Relaxed structures: Im-3m Fe(111) on Fm-3m Cu(111)

3 cells of Fe(111) on 7 of Cu(111), with [11-2] along [2-31]; the film is strained by −4.5% and −4.5% in the plane and +5.0% along its normal. The learned potential PET-MAD placed the film on the substrate, for up to three pairs of terminations. DFT then relaxed up to 6 Å on each side of the interface, with the rest of the substrate held and the rest of the film rigid, and the same atoms of each slab alone.

The interface (Cu42Fe42), relaxed in r2SCAN+rVV10:
84
Lattice="-1.262 6.5574 0 -5.0479 -4.3716 0 0 0 38.4" pbc="T T F"
Cu -5.047 -1.462 7.508
Cu -2.523 -1.462 7.508
Cu -3.785 0.724 7.508
Cu -1.261 0.724 7.508
Cu -5.047 2.91 7.508
Cu -2.523 2.91 7.508
Cu -1.261 5.095 7.508
Cu -5.048 -2.92 9.535
Cu -3.786 -0.734 9.535
Cu -1.262 -0.734 9.535
Cu -5.048 1.452 9.535
Cu -2.524 1.452 9.535
Cu -3.786 3.638 9.535
Cu -1.262 3.638 9.535
Cu -3.781 -2.184 11.568
Cu -5.043 0.002 11.568
Cu -2.519 0.002 11.568
Cu -6.305 2.188 11.568
Cu -3.781 2.188 11.568
Cu -1.257 2.188 11.568
Cu -2.519 4.374 11.568
Cu -2.522 -1.464 13.638
Cu -5.044 -1.45 13.637
Cu -3.77 0.718 13.622
Cu -1.263 0.749 13.623
Cu -5.056 2.915 13.638
Cu -2.543 2.906 13.624
Cu -1.263 5.101 13.597
Cu -1.239 -0.699 15.628
Cu -5.017 1.418 15.631
Cu -1.293 3.631 15.631
Cu -5.039 -2.881 15.715
Cu -3.745 -0.76 15.719
Cu -2.518 1.45 15.721
Cu -3.817 3.618 15.718
Cu -5.101 -0.089 17.626
Cu -6.192 2.17 17.621
Cu -2.555 4.465 17.62
Cu -2.456 -0.007 17.796
Cu -3.804 2.135 17.798
Cu -1.278 2.231 17.797
Cu -3.773 -2.186 18.593
Fe -4.035 0.242 19.666
Fe -0.692 0.742 19.663
Fe -2.801 3.389 19.664
Fe -2.124 -0.899 20.372
Fe -4.742 2.301 20.371
Fe -0.663 2.969 20.367
Fe -2.509 1.458 21.225
Fe -1.247 5.101 21.217
Fe -3.773 -2.186 21.347
Fe -4.197 0.02 22.16
Fe -0.421 0.714 22.159
Fe -2.91 3.639 22.159
Fe -2.095 -0.735 22.98
Fe -4.616 2.196 22.979
Fe -0.818 2.914 22.979
Fe -2.51 1.459 23.845
Fe -1.248 5.102 23.849
Fe -3.773 -2.184 23.873
Fe -4.194 0.007 24.718
Fe -0.413 0.728 24.718
Fe -2.928 3.643 24.718
Fe -2.093 -0.726 25.547
Fe -4.617 2.188 25.547
Fe -0.831 2.917 25.547
Fe -3.775 -2.183 26.412
Fe -2.513 1.46 26.412
Fe -1.251 5.103 26.412
Fe -4.196 0.003 27.277
Fe -0.41 0.731 27.277
Fe -2.934 3.646 27.277
Fe -2.093 -0.726 28.142
Fe -4.617 2.188 28.142
Fe -0.831 2.917 28.142
Fe -3.775 -2.183 29.007
Fe -2.513 1.46 29.007
Fe -1.251 5.103 29.007
Fe -4.196 0.003 29.872
Fe -0.41 0.731 29.872
Fe -2.934 3.646 29.872
Fe -2.093 -0.726 30.737
Fe -4.617 2.188 30.737
Fe -0.831 2.917 30.737

The strained slab of Im-3m Fe(111) alone (Fe42), relaxed in r2SCAN+rVV10:
42
Lattice="-1.262 6.5574 0 -5.0479 -4.3716 0 0 0 25.6" pbc="T T F"
Fe -4.187 0 7.294
Fe -0.4 0.728 7.294
Fe -2.925 3.642 7.294
Fe -2.083 -0.729 8.178
Fe -4.607 2.185 8.178
Fe -0.821 2.913 8.178
Fe -3.766 -2.186 8.871
Fe -2.503 1.456 8.871
Fe -1.242 5.099 8.871
Fe -4.187 0 9.832
Fe -0.401 0.728 9.832
Fe -2.925 3.642 9.832
Fe -2.084 -0.729 10.679
Fe -4.608 2.185 10.679
Fe -0.822 2.914 10.679
Fe -3.767 -2.186 11.535
Fe -2.505 1.457 11.535
Fe -1.244 5.1 11.535
Fe -4.189 0 12.408
Fe -0.403 0.729 12.408
Fe -2.927 3.643 12.407
Fe -2.087 -0.728 13.232
Fe -4.611 2.186 13.232
Fe -0.825 2.915 13.232
Fe -3.77 -2.185 14.098
Fe -2.508 1.458 14.098
Fe -1.246 5.101 14.098
Fe -4.19 0.001 14.963
Fe -0.404 0.729 14.963
Fe -2.928 3.644 14.963
Fe -2.087 -0.728 15.828
Fe -4.611 2.186 15.828
Fe -0.825 2.915 15.828
Fe -3.77 -2.185 16.693
Fe -2.508 1.458 16.693
Fe -1.246 5.101 16.693
Fe -4.19 0.001 17.558
Fe -0.404 0.729 17.558
Fe -2.928 3.644 17.558
Fe -2.087 -0.728 18.423
Fe -4.611 2.186 18.423
Fe -0.825 2.915 18.423
